Relaxed point defects in GeSnO4 (P2/c)

Each is one defect in a periodic cell, named by the atoms that it adds and removes. Nearby atoms may have rearranged, and its site needn't be the most stable one. Unless it was free, the lattice is the bulk crystal's, which may come from another functional.

One O vacancy (Ge16O63Sn16, charge +2), loosely relaxed in r2SCAN:
95
Lattice="9.1061 -5.5155 -0.1601 -9.1061 -5.5155 0.1601 0.2648 -5.5155 -9.9782" pbc="T T T"
O 3.802 -11.569 -9.746
O -5.252 -11.615 -9.567
O 3.637 -8.918 -9.562
O -0.743 -6.057 -9.648
O -0.911 -14.44 -9.473
O -0.609 -11.629 -9.532
O -5.395 -9.012 -9.479
O -0.974 -8.863 -9.516
Sn 2.698 -12.983 -8.877
Ge 4.764 -10.168 -8.807
Ge 0.154 -10.033 -8.836
Sn 2.52 -7.297 -8.775
Ge 0.236 -15.698 -8.744
Sn -2.036 -12.845 -8.686
Ge -4.268 -10.244 -8.66
Sn -2.079 -7.251 -8.696
O 1.399 -14.396 -8.003
O 1.392 -9.001 -7.992
O 5.927 -8.929 -8.049
O 5.719 -11.568 -7.889
O -3.146 -8.944 -7.922
O 1.22 -6.05 -7.81
O -3.292 -11.583 -7.711
O 3.644 -10.528 -7.259
O -0.642 -10.551 -7.191
O -0.81 -4.966 -7.162
O -5.351 -10.489 -7.1
O 3.566 -7.629 -7.063
O -0.953 -13.14 -6.969
O -0.973 -7.632 -7.013
O -5.565 -7.619 -6.917
Sn 6.99 -9.264 -6.346
Ge 4.721 -6.364 -6.317
Sn -2.101 -9.232 -6.211
Sn 2.431 -9.229 -6.247
Ge -4.404 -6.357 -6.151
Ge 0.158 -6.354 -6.236
Sn -6.668 -9.275 -6.122
Ge 0.02 -11.916 -6.031
O 5.875 -7.618 -5.581
O 1.314 -13.095 -5.535
O 1.306 -7.613 -5.489
O 5.653 -10.468 -5.42
O -3.238 -7.61 -5.428
O -3.409 -10.468 -5.261
O 1.114 -10.506 -5.309
O 1.127 -4.959 -5.314
O 3.679 -6.048 -4.754
O -0.891 -6.052 -4.656
O -0.965 -11.545 -4.577
O 3.487 -8.926 -4.552
O -5.447 -6.069 -4.588
O -1.044 -8.92 -4.506
O -1.058 -3.399 -4.48
O -5.61 -8.91 -4.431
Ge 4.634 -10.202 -3.832
Sn 2.377 -7.271 -3.782
Sn 6.867 -7.329 -3.839
Ge -4.452 -10.164 -3.678
Ge 0.087 -10.153 -3.702
Sn -2.177 -7.31 -3.702
Ge 0.084 -4.666 -3.723
Sn -6.733 -7.305 -3.62
O 5.764 -8.933 -3.087
O 1.238 -8.902 -3.007
O 1.24 -3.4 -2.999
O -3.302 -8.92 -2.921
O 5.621 -6.045 -2.911
O 1.067 -11.575 -2.827
O -3.472 -6.065 -2.759
O 1.073 -6.05 -2.808
O 3.601 -4.958 -2.261
O -0.935 -10.464 -2.141
O 3.428 -7.616 -2.076
O -5.483 -4.992 -2.091
O -0.93 -4.95 -2.112
O -1.11 -7.61 -1.978
O -1.139 -2.099 -1.996
O -5.667 -7.625 -1.918
Ge 4.583 -6.343 -1.354
Sn 2.308 -9.29 -1.345
Sn 2.315 -3.72 -1.295
Sn -2.251 -9.245 -1.203
Ge -4.499 -6.386 -1.179
Ge 0.05 -6.373 -1.235
Sn -2.291 -3.711 -1.234
Ge 0.023 -0.856 -1.246
O 5.709 -7.608 -0.585
O 1.21 -7.638 -0.488
O 1.165 -2.122 -0.486
O -3.35 -7.629 -0.419
O 5.553 -4.966 -0.403
O 1.028 -10.496 -0.328
O 1.035 -4.975 -0.279
O -3.485 -5.015 -0.25

One O vacancy (Ge16O63Sn16, charge +1, atomic moments summing to 0.7 μB), loosely relaxed in r2SCAN:
95
Lattice="9.1061 -5.5155 -0.1601 -9.1061 -5.5155 0.1601 0.2648 -5.5155 -9.9782" pbc="T T T"
O 3.818 -11.568 -9.75
O -0.745 -6.066 -9.651
O -5.28 -11.578 -9.567
O -0.65 -11.617 -9.575
O 3.645 -8.913 -9.565
O -0.921 -14.444 -9.473
O -0.954 -8.884 -9.509
O -5.471 -8.91 -9.38
Sn 2.487 -12.782 -8.76
Ge 4.77 -10.186 -8.818
Ge 0.182 -10.076 -8.83
Sn 2.522 -7.3 -8.777
Ge 0.231 -15.709 -8.739
Sn -2.047 -12.835 -8.688
Ge -4.318 -10.18 -8.654
Sn -2.073 -7.267 -8.692
O 5.924 -8.932 -8.057
O 1.364 -14.453 -7.976
O 1.402 -9.002 -8.001
O 5.739 -11.57 -7.886
O -3.14 -8.941 -7.911
O 1.207 -6.083 -7.816
O -3.313 -11.569 -7.729
O -0.661 -10.545 -7.194
O 3.678 -10.522 -7.249
O -0.822 -4.988 -7.16
O -5.357 -10.501 -7.086
O 3.571 -7.632 -7.068
O -0.966 -13.142 -6.976
O -0.968 -7.644 -7.008
O -5.526 -7.648 -6.893
Sn 6.989 -9.271 -6.354
Sn 2.443 -9.237 -6.262
Ge 4.726 -6.367 -6.325
Sn -2.089 -9.249 -6.208
Ge -4.4 -6.378 -6.152
Ge 0.163 -6.366 -6.238
Ge 0.071 -11.919 -6.089
Sn -6.658 -9.265 -6.131
O 5.879 -7.622 -5.585
O 1.319 -13.119 -5.515
O 1.313 -7.626 -5.491
O 5.663 -10.481 -5.412
O -3.224 -7.621 -5.422
O -3.403 -10.479 -5.256
O 1.137 -10.507 -5.32
O 1.135 -4.968 -5.323
O 3.685 -6.064 -4.751
O -0.886 -6.063 -4.66
O -0.928 -11.559 -4.613
O 3.499 -8.928 -4.564
O -5.437 -6.073 -4.575
O -1.035 -8.931 -4.501
O -1.054 -3.408 -4.489
O -5.608 -8.927 -4.419
Sn 6.891 -7.32 -3.853
Ge 4.635 -10.197 -3.824
Sn 2.381 -7.293 -3.78
Ge -4.45 -10.178 -3.674
Ge 0.108 -10.165 -3.711
Sn -2.182 -7.31 -3.705
Ge 0.094 -4.672 -3.738
Sn -6.725 -7.313 -3.621
O 5.78 -8.93 -3.092
O 1.261 -8.923 -2.994
O 1.245 -3.408 -3
O -3.302 -8.926 -2.923
O 5.626 -6.056 -2.909
O 1.069 -11.589 -2.833
O -3.476 -6.06 -2.751
O 1.073 -6.059 -2.828
O 3.609 -4.96 -2.26
O -0.934 -10.471 -2.154
O 3.441 -7.614 -2.08
O -5.492 -4.963 -2.075
O -0.937 -4.957 -2.136
O -1.12 -7.614 -1.995
O -1.128 -2.101 -2.001
O -5.666 -7.614 -1.912
Sn 2.319 -9.236 -1.275
Ge 0.044 -6.377 -1.256
Ge 4.582 -6.349 -1.335
Sn 2.324 -3.722 -1.296
Sn -2.244 -9.24 -1.208
Ge -4.513 -6.358 -1.17
Sn -2.276 -3.712 -1.231
Ge 0.032 -0.851 -1.249
O 5.725 -7.614 -0.587
O 1.181 -7.632 -0.521
O 1.173 -2.119 -0.493
O -3.357 -7.609 -0.425
O 5.57 -4.962 -0.412
O 1.018 -10.494 -0.331
O 1.021 -4.964 -0.322
O -3.523 -4.972 -0.246

One Ge vacancy (Ge15O64Sn16, charge -4), relaxed in r2SCAN:
95
Lattice="9.1061 -5.5155 -0.1601 -9.1061 -5.5155 0.1601 0.2648 -5.5155 -9.9782" pbc="T T T"
O 8.237 -11.564 -10.005
O 3.752 -11.575 -9.716
O -0.75 -11.536 -9.642
O -0.969 -14.335 -9.494
O -5.233 -11.592 -9.541
O -0.909 -8.9 -9.466
O 3.604 -8.9 -9.535
O -5.416 -8.923 -9.423
Ge 4.741 -10.164 -8.799
Sn 2.413 -7.16 -8.785
Sn -2.038 -12.87 -8.739
Sn 2.502 -12.867 -8.724
Ge -4.277 -10.165 -8.663
Ge 0.232 -10.161 -8.732
Sn -1.948 -7.163 -8.679
O 1.433 -14.333 -7.971
O 1.373 -8.899 -7.997
O 5.881 -8.923 -8.038
O 5.698 -11.593 -7.922
O -3.14 -8.9 -7.927
O 1.215 -11.535 -7.82
O -3.287 -11.576 -7.746
O 1.336 -6.047 -7.615
O -0.807 -10.471 -7.153
O 3.721 -10.455 -7.209
O -5.278 -10.46 -7.066
O 3.592 -7.607 -7.096
O -1.011 -13.11 -6.969
O -0.947 -7.679 -6.986
O -0.992 -5.146 -7.049
O -5.485 -7.596 -6.859
Sn 7.045 -9.273 -6.395
Ge 0.173 -11.884 -6.268
Sn 2.432 -9.174 -6.296
Ge 4.742 -6.373 -6.343
Ge 0.156 -6.314 -6.275
Sn -6.735 -9.304 -6.201
Sn -2.112 -9.228 -6.221
Ge -4.381 -6.348 -6.146
O 5.87 -7.633 -5.572
O 1.297 -13.132 -5.491
O 1.148 -10.466 -5.353
O 5.676 -10.464 -5.396
O -3.215 -7.611 -5.395
O 1.293 -7.63 -5.438
O 1.124 -4.96 -5.26
O -3.39 -10.492 -5.232
O -0.885 -11.579 -4.695
O 3.689 -6.087 -4.742
O 3.504 -8.927 -4.571
O -5.428 -6.078 -4.561
O -0.856 -6.114 -4.573
O -1.054 -8.952 -4.5
O -1.059 -3.427 -4.477
O -5.62 -8.969 -4.45
Sn 6.941 -7.311 -3.878
Ge 0.12 -10.206 -3.769
Ge 4.652 -10.187 -3.823
Sn 2.365 -7.311 -3.763
Ge -4.454 -10.194 -3.663
Sn -6.738 -7.347 -3.654
Sn -2.169 -7.346 -3.673
Ge 0.08 -4.691 -3.715
O 5.801 -8.928 -3.073
O 1.258 -8.943 -3.005
O 1.254 -3.437 -2.985
O 1.056 -11.631 -2.911
O -3.288 -8.968 -2.877
O 5.617 -6.086 -2.903
O -3.478 -6.077 -2.765
O 1.084 -6.064 -2.789
O 3.588 -4.977 -2.255
O -0.925 -10.476 -2.224
O 3.435 -7.633 -2.07
O -0.949 -4.951 -2.131
O -5.478 -4.949 -2.09
O -1.098 -7.617 -1.995
O -1.094 -2.115 -2.045
O -5.692 -7.61 -1.931
Ge 4.564 -6.372 -1.302
Sn 2.312 -3.712 -1.264
Sn 2.261 -9.275 -1.247
Ge 0.026 -6.371 -1.217
Ge -4.525 -6.347 -1.18
Sn -2.233 -3.662 -1.188
Ge 0.043 -0.799 -1.208
Sn -2.173 -9.304 -1.127
O -3.422 -7.596 -0.467
O 1.21 -7.596 -0.515
O 5.714 -7.607 -0.55
O 1.147 -2.164 -0.498
O 5.476 -4.944 -0.42
O -7.914 -5.148 -0.273
O 1.006 -4.956 -0.333
O -3.522 -4.941 -0.275

One Ge vacancy (Ge15O64Sn16, charge -3, atomic moments summing to 0.8 μB), loosely relaxed in r2SCAN:
95
Lattice="9.1061 -5.5155 -0.1601 -9.1061 -5.5155 0.1601 0.2648 -5.5155 -9.9782" pbc="T T T"
O 8.237 -11.555 -10.003
O 3.762 -11.57 -9.724
O -0.747 -11.553 -9.642
O -0.964 -14.358 -9.487
O -5.239 -11.591 -9.547
O -0.91 -8.903 -9.467
O 3.609 -8.901 -9.537
O -5.441 -8.925 -9.408
Ge 4.746 -10.167 -8.801
Sn 2.426 -7.178 -8.787
Sn -2.047 -12.847 -8.722
Sn 2.51 -12.846 -8.742
Ge -4.282 -10.166 -8.661
Ge 0.232 -10.164 -8.732
Sn -1.96 -7.178 -8.678
O 5.905 -8.926 -8.054
O 1.426 -14.356 -7.975
O 1.374 -8.902 -7.996
O 5.706 -11.59 -7.915
O -3.145 -8.9 -7.926
O 1.212 -11.551 -7.82
O -3.297 -11.57 -7.739
O 1.339 -6.041 -7.614
O -0.806 -10.471 -7.155
O 3.724 -10.458 -7.215
O -5.29 -10.457 -7.067
O 3.588 -7.606 -7.096
O -0.969 -5.128 -7.062
O -0.995 -13.121 -6.978
O -0.95 -7.669 -6.984
O -5.503 -7.602 -6.87
Sn 7.04 -9.27 -6.383
Ge 0.168 -11.877 -6.261
Sn 2.436 -9.184 -6.294
Ge 4.737 -6.369 -6.336
Ge 0.154 -6.322 -6.256
Sn -6.713 -9.304 -6.169
Sn -2.115 -9.231 -6.218
Ge -4.386 -6.352 -6.148
O 5.871 -7.631 -5.578
O 1.303 -13.136 -5.503
O 1.149 -10.468 -5.352
O 5.676 -10.467 -5.399
O -3.22 -7.611 -5.4
O 1.298 -7.626 -5.445
O 1.12 -4.957 -5.264
O -3.392 -10.49 -5.232
O -0.883 -11.581 -4.691
O 3.686 -6.086 -4.741
O 3.504 -8.926 -4.572
O -5.428 -6.077 -4.564
O -0.863 -6.107 -4.581
O -1.054 -8.946 -4.501
O -1.056 -3.423 -4.474
O -5.613 -8.96 -4.438
Sn 6.935 -7.31 -3.879
Ge 0.117 -10.201 -3.771
Ge 4.652 -10.186 -3.823
Sn 2.372 -7.31 -3.762
Ge -4.454 -10.196 -3.663
Sn -6.734 -7.344 -3.65
Sn -2.173 -7.344 -3.675
Ge 0.083 -4.685 -3.713
O 5.801 -8.927 -3.073
O 1.255 -8.939 -3.009
O 1.254 -3.431 -2.984
O 1.061 -11.624 -2.904
O -3.294 -8.96 -2.888
O 5.619 -6.085 -2.904
O -3.478 -6.077 -2.762
O 1.081 -6.067 -2.793
O 3.59 -4.976 -2.254
O -0.921 -10.473 -2.22
O 3.434 -7.632 -2.065
O -5.478 -4.952 -2.087
O -0.951 -4.954 -2.134
O -1.105 -7.622 -1.982
O -1.099 -2.112 -2.037
O -5.687 -7.611 -1.925
Sn 2.266 -9.272 -1.26
Ge 4.568 -6.369 -1.309
Sn 2.315 -3.715 -1.267
Sn -2.194 -9.308 -1.157
Ge -4.521 -6.35 -1.178
Ge 0.031 -6.364 -1.224
Sn -2.237 -3.67 -1.19
Ge 0.044 -0.806 -1.226
O 5.718 -7.606 -0.55
O -3.403 -7.603 -0.457
O 1.193 -7.608 -0.507
O 1.149 -2.155 -0.501
O 5.487 -4.942 -0.419
O -7.934 -5.132 -0.259
O 1.005 -4.956 -0.331
O -3.525 -4.943 -0.269

One Sn vacancy (Ge16O64Sn15, charge -4), loosely relaxed in r2SCAN:
95
Lattice="9.1061 -5.5155 -0.1601 -9.1061 -5.5155 0.1601 0.2648 -5.5155 -9.9782" pbc="T T T"
O 3.819 -11.503 -9.823
O -0.769 -11.587 -9.652
O -5.277 -11.627 -9.556
O 3.642 -8.902 -9.553
O -0.734 -6.098 -9.649
O -0.965 -14.472 -9.503
O -0.895 -8.954 -9.462
O -5.346 -8.961 -9.358
Ge 4.744 -10.262 -8.846
Sn 2.508 -7.309 -8.773
Ge 0.222 -15.7 -8.743
Sn -2.045 -12.851 -8.708
Ge 0.271 -10.264 -8.702
Sn -2.044 -7.334 -8.683
Ge -4.311 -10.187 -8.646
O 5.912 -8.953 -8.088
O 1.257 -14.473 -8.032
O 1.373 -8.903 -7.996
O 5.786 -11.586 -7.897
O -3.124 -8.957 -7.888
O 1.189 -6.109 -7.833
O -3.354 -11.614 -7.739
O 1.198 -11.503 -7.725
O 3.803 -10.427 -7.199
O -0.86 -5.004 -7.161
O -5.369 -10.501 -7.073
O -0.878 -10.469 -7.123
O 3.555 -7.626 -7.056
O -1.034 -13.136 -6.969
O -0.969 -7.617 -6.967
O -5.448 -7.606 -6.886
Sn 6.96 -9.262 -6.372
Ge 0.17 -11.861 -6.277
Sn 2.422 -9.283 -6.307
Sn -6.657 -9.057 -6.334
Ge 4.693 -6.361 -6.323
Sn -2.108 -9.223 -6.162
Ge -4.426 -6.386 -6.178
Ge 0.194 -6.334 -6.249
O 5.848 -7.627 -5.565
O 1.274 -13.123 -5.476
O 1.318 -7.622 -5.493
O 5.696 -10.506 -5.369
O -3.203 -7.605 -5.392
O 1.154 -4.916 -5.378
O 1.128 -10.451 -5.286
O -3.424 -10.484 -5.246
O -0.883 -11.574 -4.653
O -0.854 -6.065 -4.669
O 3.683 -6.108 -4.728
O 3.503 -8.938 -4.593
O -5.645 -8.955 -4.456
O -1.038 -8.922 -4.456
O -5.449 -6.061 -4.544
O -1.063 -3.423 -4.5
Sn 6.929 -7.307 -3.864
Ge 4.616 -10.186 -3.79
Sn 2.374 -7.355 -3.774
Ge 0.135 -4.672 -3.781
Ge -4.487 -10.183 -3.694
Ge 0.131 -10.184 -3.717
Sn -2.179 -7.268 -3.705
Sn -6.731 -7.354 -3.64
O 5.814 -8.939 -3.071
O 1.289 -8.955 -2.955
O -3.318 -8.924 -2.955
O 1.247 -3.422 -2.98
O 1.094 -6.062 -2.868
O 5.634 -6.059 -2.917
O 1.069 -11.623 -2.843
O -3.501 -6.064 -2.743
O 3.622 -4.936 -2.285
O -0.932 -10.486 -2.166
O -0.946 -4.993 -2.204
O 3.476 -7.607 -2.097
O -1.153 -7.606 -2.019
O -5.509 -4.916 -2.034
O -1.095 -2.113 -2.004
O -5.673 -7.622 -1.92
Ge 4.581 -6.346 -1.294
Sn 2.328 -3.767 -1.265
Sn -2.247 -9.227 -1.25
Ge 0.069 -6.387 -1.233
Ge -4.548 -6.336 -1.164
Sn -2.209 -3.749 -1.2
Ge 0.059 -0.847 -1.247
Sn 2.303 -9.058 -1.079
O 5.786 -7.622 -0.603
O 1.095 -7.605 -0.527
O 1.197 -2.111 -0.513
O -3.386 -7.619 -0.445
O 5.628 -4.955 -0.447
O 0.946 -4.913 -0.372
O 1.013 -10.5 -0.339
O -3.495 -5.006 -0.251

One Sn vacancy (Ge16O64Sn15, charge -3, atomic moments summing to 0.9 μB), loosely relaxed in r2SCAN:
95
Lattice="9.1061 -5.5155 -0.1601 -9.1061 -5.5155 0.1601 0.2648 -5.5155 -9.9782" pbc="T T T"
O 3.817 -11.503 -9.821
O -0.77 -11.588 -9.655
O -0.735 -6.102 -9.654
O -5.284 -11.617 -9.553
O 3.644 -8.9 -9.554
O -0.941 -14.463 -9.513
O -0.907 -8.958 -9.458
O -5.379 -8.96 -9.331
Ge 0.216 -15.717 -8.755
Ge 4.745 -10.258 -8.847
Sn 2.508 -7.316 -8.773
Sn -2.041 -12.853 -8.704
Ge 0.271 -10.26 -8.704
Sn -2.047 -7.335 -8.686
Ge -4.306 -10.205 -8.633
O 1.29 -14.471 -8.06
O 5.922 -8.957 -8.089
O 1.37 -8.902 -7.995
O 5.788 -11.586 -7.895
O -3.151 -8.946 -7.876
O 1.195 -6.099 -7.835
O -3.352 -11.618 -7.733
O 1.2 -11.506 -7.727
O 3.803 -10.432 -7.2
O -0.838 -4.987 -7.166
O -5.368 -10.498 -7.068
O -0.878 -10.471 -7.131
O 3.556 -7.626 -7.055
O -1.013 -13.147 -6.977
O -0.975 -7.612 -6.97
O -5.473 -7.589 -6.919
Sn 6.966 -9.258 -6.369
Ge 0.172 -11.859 -6.277
Sn 2.422 -9.283 -6.306
Sn -6.658 -9.09 -6.303
Ge 4.696 -6.369 -6.315
Ge 0.193 -6.34 -6.25
Sn -2.107 -9.226 -6.162
Ge -4.409 -6.37 -6.175
O 5.854 -7.629 -5.566
O 1.296 -13.125 -5.493
O 1.317 -7.621 -5.493
O 5.702 -10.503 -5.368
O -3.214 -7.607 -5.396
O 1.156 -4.917 -5.379
O 1.128 -10.454 -5.286
O -3.422 -10.487 -5.243
O -0.879 -11.579 -4.657
O -0.853 -6.061 -4.672
O 3.682 -6.105 -4.726
O 3.5 -8.938 -4.588
O -5.445 -6.065 -4.553
O -5.634 -8.949 -4.462
O -1.041 -8.92 -4.457
O -1.057 -3.419 -4.5
Sn 6.929 -7.307 -3.863
Ge 4.619 -10.183 -3.793
Sn 2.373 -7.352 -3.775
Ge 0.131 -4.669 -3.777
Ge -4.481 -10.184 -3.69
Ge 0.126 -10.185 -3.72
Sn -2.18 -7.266 -3.707
Sn -6.729 -7.351 -3.637
O 5.808 -8.935 -3.069
O -3.315 -8.921 -2.953
O 1.28 -8.95 -2.952
O 1.251 -3.423 -2.984
O 1.09 -6.066 -2.86
O 5.63 -6.063 -2.912
O 1.07 -11.621 -2.845
O -3.503 -6.061 -2.739
O 3.622 -4.938 -2.286
O -0.933 -10.489 -2.168
O -0.952 -4.991 -2.204
O 3.457 -7.608 -2.08
O -1.144 -7.608 -2.018
O -5.512 -4.916 -2.031
O -1.101 -2.114 -2.001
O -5.673 -7.621 -1.919
Ge 4.579 -6.342 -1.293
Sn 2.328 -3.768 -1.266
Ge 0.057 -0.854 -1.254
Sn -2.247 -9.229 -1.248
Ge 0.055 -6.375 -1.238
Ge -4.549 -6.341 -1.162
Sn -2.214 -3.745 -1.201
Sn 2.3 -9.085 -1.108
O 5.766 -7.632 -0.595
O 1.115 -7.593 -0.508
O 1.196 -2.111 -0.514
O -3.38 -7.613 -0.442
O 5.631 -4.956 -0.442
O 0.945 -4.917 -0.373
O 1.013 -10.497 -0.343
O -3.516 -4.989 -0.244

One interstitial O atom (Ge16O65Sn16, charge -2), loosely relaxed in r2SCAN:
97
Lattice="9.1061 -5.5155 -0.1601 -9.1061 -5.5155 0.1601 0.2648 -5.5155 -9.9782" pbc="T T T"
O -0.702 -11.624 -9.7
O 3.815 -11.621 -9.731
O -5.284 -11.608 -9.593
O -0.779 -6.086 -9.591
O -0.946 -14.457 -9.462
O -0.9 -8.945 -9.521
O 3.653 -8.949 -9.547
O -5.478 -8.984 -9.428
Sn 2.507 -12.885 -8.796
Ge 0.289 -10.192 -8.813
Ge 4.787 -10.236 -8.812
Sn -2.044 -12.805 -8.718
Ge -4.319 -10.212 -8.652
Sn -2.04 -7.382 -8.657
Sn 2.515 -7.292 -8.743
Ge 0.181 -15.706 -8.649
O 5.92 -8.951 -8.08
O 1.416 -8.941 -8.004
O 1.373 -14.463 -7.948
O 1.246 -11.598 -7.867
O 5.763 -11.622 -7.893
O -3.158 -8.992 -7.871
O 1.17 -6.109 -7.767
O -3.356 -11.611 -7.714
O -0.768 -10.472 -7.349
O 3.753 -10.514 -7.219
O -0.966 -13.198 -7.056
O -5.437 -10.551 -7.125
O 3.578 -7.651 -7.053
O -0.849 -4.991 -7.105
O -5.49 -7.672 -6.938
O -0.986 -7.683 -6.94
Sn 6.958 -9.218 -6.357
Ge 0.112 -11.866 -6.294
Sn 2.445 -9.269 -6.286
Ge 4.696 -6.376 -6.287
Sn -2.058 -9.425 -6.165
Ge 0.152 -6.403 -6.208
Sn -6.641 -9.24 -6.09
Ge -4.393 -6.412 -6.136
O 1.368 -13.099 -5.609
O 1.325 -7.645 -5.48
O 5.829 -7.639 -5.53
O 1.09 -10.465 -5.366
O 5.702 -10.51 -5.41
O -3.227 -7.659 -5.417
O -1.405 -11.316 -5.276
O -3.645 -10.358 -5.295
O 1.129 -4.972 -5.316
O 3.625 -6.082 -4.726
O 3.498 -8.962 -4.57
O -0.873 -6.09 -4.641
O -1.028 -8.941 -4.455
O -5.443 -6.078 -4.542
O -1.026 -3.414 -4.524
O -5.691 -8.903 -4.339
Sn 7.136 -7.18 -3.92
O 0.088 -12.077 -3.787
Ge 4.71 -10.174 -3.832
Sn 2.385 -7.343 -3.765
Ge -4.51 -10.17 -3.653
Ge 0.119 -10.213 -3.724
Sn -2.179 -7.349 -3.722
Ge 0.1 -4.679 -3.743
Sn -6.94 -7.185 -3.578
O 5.885 -8.903 -3.142
O 1.237 -8.916 -3.012
O 1.22 -3.407 -2.963
O -3.301 -8.957 -2.912
O 5.645 -6.075 -2.946
O -3.424 -6.084 -2.76
O 1.081 -6.084 -2.843
O 1.55 -11.303 -2.261
O -0.93 -4.974 -2.173
O 3.606 -4.99 -2.234
O -0.895 -10.472 -2.115
O 3.434 -7.655 -2.067
O -5.643 -7.626 -1.955
O -1.12 -7.645 -2.005
O -5.282 -4.855 -2.036
O -1.15 -2.065 -1.894
Sn 2.266 -9.413 -1.311
Ge 0.052 -6.4 -1.279
Ge 4.599 -6.409 -1.349
Sn 2.348 -3.696 -1.293
Sn -2.243 -9.266 -1.2
Ge -4.493 -6.374 -1.2
Sn -2.254 -3.718 -1.24
Ge 0.079 -0.833 -1.171
O 5.703 -7.666 -0.551
O 1.191 -7.676 -0.539
O -3.375 -7.648 -0.432
O 1.051 -4.986 -0.383
O 5.556 -4.996 -0.428
O 1.175 -2.155 -0.431
O -3.473 -5.026 -0.209
O 0.973 -10.473 -0.143

One interstitial O atom (Ge16O65Sn16, charge -1, atomic moments summing to 0.9 μB), loosely relaxed in r2SCAN:
97
Lattice="9.1061 -5.5155 -0.1601 -9.1061 -5.5155 0.1601 0.2648 -5.5155 -9.9782" pbc="T T T"
O -0.715 -11.608 -9.689
O 3.813 -11.606 -9.729
O -5.288 -11.607 -9.583
O -0.765 -6.08 -9.598
O -0.93 -14.458 -9.476
O -0.911 -8.938 -9.503
O 3.647 -8.945 -9.547
O -5.465 -8.966 -9.411
Sn 2.517 -12.866 -8.79
Ge 0.269 -10.183 -8.794
Ge 4.785 -10.219 -8.811
Ge 0.203 -15.701 -8.674
Sn -2.044 -12.817 -8.721
Sn -2.047 -7.356 -8.668
Sn 2.514 -7.302 -8.745
Ge -4.315 -10.212 -8.65
O 5.926 -8.947 -8.082
O 1.385 -14.458 -7.964
O 1.401 -8.942 -7.99
O 1.238 -11.593 -7.861
O 5.762 -11.609 -7.893
O -3.164 -8.974 -7.884
O 1.186 -6.095 -7.776
O -3.347 -11.611 -7.72
O -0.789 -10.482 -7.3
O 3.75 -10.506 -7.221
O -0.954 -13.212 -7.074
O -5.406 -10.537 -7.107
O 3.569 -7.647 -7.05
O -0.833 -4.986 -7.12
O -0.985 -7.665 -6.954
O -5.503 -7.656 -6.924
Sn 6.969 -9.228 -6.363
Ge 0.136 -11.89 -6.326
Sn 2.44 -9.268 -6.276
Ge 4.708 -6.385 -6.3
Sn -2.071 -9.362 -6.189
Ge 0.159 -6.391 -6.216
Sn -6.644 -9.252 -6.106
Ge -4.386 -6.397 -6.145
O 1.351 -13.116 -5.58
O 5.814 -7.665 -5.54
O 1.318 -7.641 -5.472
O 1.082 -10.471 -5.355
O 5.703 -10.507 -5.402
O -3.226 -7.652 -5.417
O -3.554 -10.409 -5.282
O 1.136 -4.97 -5.315
O -1.332 -11.47 -5.203
O 3.65 -6.073 -4.734
O 3.491 -8.957 -4.562
O -5.438 -6.076 -4.558
O -0.874 -6.085 -4.645
O -1.048 -8.956 -4.469
O -1.033 -3.408 -4.513
O -5.656 -8.916 -4.371
Sn 7.036 -7.255 -3.884
O 0.03 -12.004 -3.78
Ge 4.687 -10.181 -3.828
Sn 2.393 -7.32 -3.771
Ge -4.486 -10.176 -3.658
Ge 0.123 -10.154 -3.715
Sn -2.184 -7.329 -3.714
Ge 0.099 -4.677 -3.744
Sn -6.846 -7.245 -3.608
O 5.852 -8.919 -3.111
O 1.258 -8.918 -2.993
O 1.223 -3.394 -2.978
O -3.295 -8.952 -2.919
O 5.644 -6.072 -2.93
O -3.447 -6.076 -2.752
O 1.082 -6.075 -2.838
O 1.473 -11.434 -2.368
O -0.934 -4.969 -2.172
O 3.607 -4.985 -2.243
O -0.883 -10.461 -2.111
O 3.437 -7.644 -2.067
O -1.113 -7.637 -2.01
O -5.36 -4.898 -2.047
O -5.631 -7.646 -1.946
O -1.15 -2.083 -1.906
Sn 2.289 -9.345 -1.287
Ge 0.047 -6.387 -1.271
Ge 4.596 -6.391 -1.338
Sn 2.338 -3.705 -1.291
Sn -2.241 -9.262 -1.207
Ge -4.506 -6.379 -1.187
Sn -2.255 -3.73 -1.22
Ge 0.059 -0.852 -1.164
O 5.71 -7.653 -0.558
O 1.192 -7.656 -0.525
O -3.369 -7.644 -0.436
O 1.036 -4.978 -0.37
O 5.559 -4.988 -0.424
O 1.168 -2.16 -0.429
O 1 -10.483 -0.197
O -3.497 -5.015 -0.221
